Relaxed structures from a DFT study of cyclo[CH(SiCl)CHCHCHCH] adsorbed on Ru/Si-terminated CsCl-type RuSi(110)

They can include metastable forms and reference structures, such as a clean host or a free molecule. Learned potentials proposed many of the starting structures, and made any amorphous part.

A slab (C5ClH5Ru32Si33), relaxed in rev-vdW-DF2 with the first 32 atoms held:
76
Lattice="10.1525 0 0 -3.3842 9.5719 0 0 0 22.5" pbc="T T F"
Ru 0.846 1.196 6
Si 3.384 1.196 6
Ru 5.922 1.196 6
Si 8.46 1.196 6
Si 0 3.59 6
Ru 2.538 3.59 6
Si 5.076 3.59 6
Ru 7.614 3.59 6
Ru -0.846 5.982 6
Si 1.692 5.982 6
Ru 4.23 5.982 6
Si 6.768 5.982 6
Si -1.692 8.375 6
Ru 0.846 8.375 6
Si 3.384 8.375 6
Ru 5.922 8.375 6
Si 0 0 8.072
Ru 2.538 0 8.072
Si 5.076 0 8.072
Ru 7.614 0 8.072
Ru -0.846 2.393 8.072
Si 1.692 2.393 8.072
Ru 4.23 2.393 8.072
Si 6.768 2.393 8.072
Si -1.692 4.786 8.072
Ru 0.846 4.786 8.072
Si 3.384 4.786 8.072
Ru 5.922 4.786 8.072
Ru -2.538 7.179 8.072
Si 0 7.179 8.072
Ru 2.538 7.179 8.072
Si 5.076 7.179 8.072
Ru 0.818 1.199 10.118
Ru 5.907 1.219 10.116
Ru 2.527 3.615 10.118
Ru 7.652 3.557 10.134
Ru -0.803 5.958 10.134
Ru 4.23 5.978 10.086
Ru 0.82 8.383 10.116
Ru 5.927 8.377 10.086
Si 3.407 1.18 10.212
Si 8.447 1.185 10.211
Si -0.011 3.597 10.213
Si 5.1 3.62 10.151
Si 1.698 6 10.211
Si 6.75 5.995 10.185
Si -1.713 8.343 10.151
Si 3.389 8.372 10.16
Si 1.651 2.422 12.023
Ru 5.912 4.772 12.121
Ru -2.528 7.194 12.121
Ru 2.573 7.198 12.124
Ru 4.224 9.533 12.124
Ru 2.526 0.034 12.201
Ru 4.195 2.393 12.201
Si 8.405 4.825 12.154
Si 6.731 2.35 12.287
Ru -0.814 2.412 12.31
Ru 0.84 4.749 12.311
Si 3.391 4.789 12.263
Si 0.028 7.228 12.288
Si 5.094 7.167 12.322
Si 1.713 9.557 12.279
Si 6.767 9.565 12.263
Si 2.936 1.514 14.083
C -0.832 3.267 14.422
C 0.027 4.482 14.422
C 0.009 2.128 14.507
C 1.381 4.069 14.507
C 1.435 2.575 14.797
H 8.288 3.291 14.774
H -0.341 5.447 14.774
H -0.348 1.166 14.877
H 2.169 4.726 14.877
Cl 3.89 0.838 15.834
H 1.581 2.471 15.893

A slab (C5ClH5Ru32Si33), relaxed in rev-vdW-DF2 with the first 32 atoms held:
76
Lattice="10.1525 0 0 -3.3842 9.5719 0 0 0 22.5" pbc="T T F"
Ru 0.846 1.196 6
Si 3.384 1.196 6
Ru 5.922 1.196 6
Si 8.46 1.196 6
Si 0 3.59 6
Ru 2.538 3.59 6
Si 5.076 3.59 6
Ru 7.614 3.59 6
Ru -0.846 5.982 6
Si 1.692 5.982 6
Ru 4.23 5.982 6
Si 6.768 5.982 6
Si -1.692 8.375 6
Ru 0.846 8.375 6
Si 3.384 8.375 6
Ru 5.922 8.375 6
Si 0 0 8.072
Ru 2.538 0 8.072
Si 5.076 0 8.072
Ru 7.614 0 8.072
Ru -0.846 2.393 8.072
Si 1.692 2.393 8.072
Ru 4.23 2.393 8.072
Si 6.768 2.393 8.072
Si -1.692 4.786 8.072
Ru 0.846 4.786 8.072
Si 3.384 4.786 8.072
Ru 5.922 4.786 8.072
Ru -2.538 7.179 8.072
Si 0 7.179 8.072
Ru 2.538 7.179 8.072
Si 5.076 7.179 8.072
Ru 0.857 1.171 10.118
Ru 5.885 1.229 10.134
Ru 2.566 3.587 10.118
Ru 7.63 3.567 10.116
Ru -0.82 5.975 10.116
Ru 4.226 5.98 10.086
Ru 0.803 8.4 10.134
Ru 5.923 8.38 10.086
Si 3.395 1.188 10.213
Si 8.437 1.166 10.15
Si -0.023 3.606 10.212
Si 5.09 3.6 10.211
Si 1.713 6.015 10.151
Si 6.763 5.985 10.16
Si -1.699 8.358 10.211
Si 3.402 8.362 10.185
Si 1.733 2.363 12.023
Ru 7.625 0.014 12.12
Ru 5.928 4.824 12.124
Ru 2.528 7.164 12.121
Ru 7.579 7.159 12.124
Ru -0.81 2.393 12.201
Ru 0.859 4.752 12.201
Si 1.748 9.533 12.154
Ru 2.542 0.036 12.31
Ru 4.197 2.372 12.311
Si 6.805 2.436 12.288
Si 3.385 4.793 12.263
Si 8.439 4.8 12.279
Si -0.029 7.129 12.287
Si 5.059 7.191 12.321
Si 6.761 9.568 12.262
Si 0.449 3.273 14.083
C 3.352 0.299 14.422
C 4.214 1.512 14.423
C 1.999 0.716 14.507
C 3.377 2.654 14.507
H 5.246 1.484 14.773
C 1.949 2.21 14.797
H 0.332 8.905 14.773
H 1.208 0.062 14.876
H 3.736 3.614 14.879
Cl -0.507 3.946 15.834
H 1.802 2.314 15.893

A slab (C5ClH5Ru32Si33), relaxed in rev-vdW-DF2 with the first 32 atoms held:
76
Lattice="10.1525 0 0 -3.3842 9.5719 0 0 0 22.5" pbc="T T F"
Ru 0.846 1.196 6
Si 3.384 1.196 6
Ru 5.922 1.196 6
Si 8.46 1.196 6
Si 0 3.59 6
Ru 2.538 3.59 6
Si 5.076 3.59 6
Ru 7.614 3.59 6
Ru -0.846 5.982 6
Si 1.692 5.982 6
Ru 4.23 5.982 6
Si 6.768 5.982 6
Si -1.692 8.375 6
Ru 0.846 8.375 6
Si 3.384 8.375 6
Ru 5.922 8.375 6
Si 0 0 8.072
Ru 2.538 0 8.072
Si 5.076 0 8.072
Ru 7.614 0 8.072
Ru -0.846 2.393 8.072
Si 1.692 2.393 8.072
Ru 4.23 2.393 8.072
Si 6.768 2.393 8.072
Si -1.692 4.786 8.072
Ru 0.846 4.786 8.072
Si 3.384 4.786 8.072
Ru 5.922 4.786 8.072
Ru -2.538 7.179 8.072
Si 0 7.179 8.072
Ru 2.538 7.179 8.072
Si 5.076 7.179 8.072
Ru 0.809 1.212 10.138
Ru 5.927 1.188 10.085
Ru 2.521 3.603 10.095
Ru 7.622 3.567 10.099
Ru -0.864 6 10.12
Si 1.731 6.025 10.143
Ru 4.229 6.001 10.081
Ru 0.838 8.371 10.093
Si 3.392 1.195 10.173
Si 8.445 1.179 10.164
Si 0.003 3.578 10.216
Si 5.057 3.578 10.165
Si 6.75 5.976 10.17
Ru 5.993 8.337 10.155
Si -1.677 8.379 10.226
Si 3.39 8.39 10.186
Ru 2.559 0.022 12.133
Ru 7.651 0.021 12.119
Ru 4.243 2.383 12.117
Ru 5.862 4.769 12.088
Si 8.393 4.797 12.077
Ru 2.549 7.201 12.122
Si 1.742 2.398 12.245
Ru 0.856 4.801 12.162
Si 0.033 7.18 12.249
Si 5.063 7.181 12.231
Si 5.105 0.027 12.312
Si 0.017 0.051 12.278
Si 6.753 2.376 12.336
Ru -0.865 2.491 12.265
Si 3.349 4.761 12.329
Ru -2.49 7.113 12.326
Si -0.202 3.956 14.126
H 6.68 5.391 14.507
C 7.642 5.91 14.514
C -2.396 7.314 14.653
H 6.901 7.976 14.793
C -1.3 5.251 15.123
C -1.08 7.587 15.237
H -0.686 8.588 15.414
C -0.456 6.418 15.531
Cl 0.862 3.109 15.739
H -1.641 4.65 15.99
H 0.542 6.315 15.956
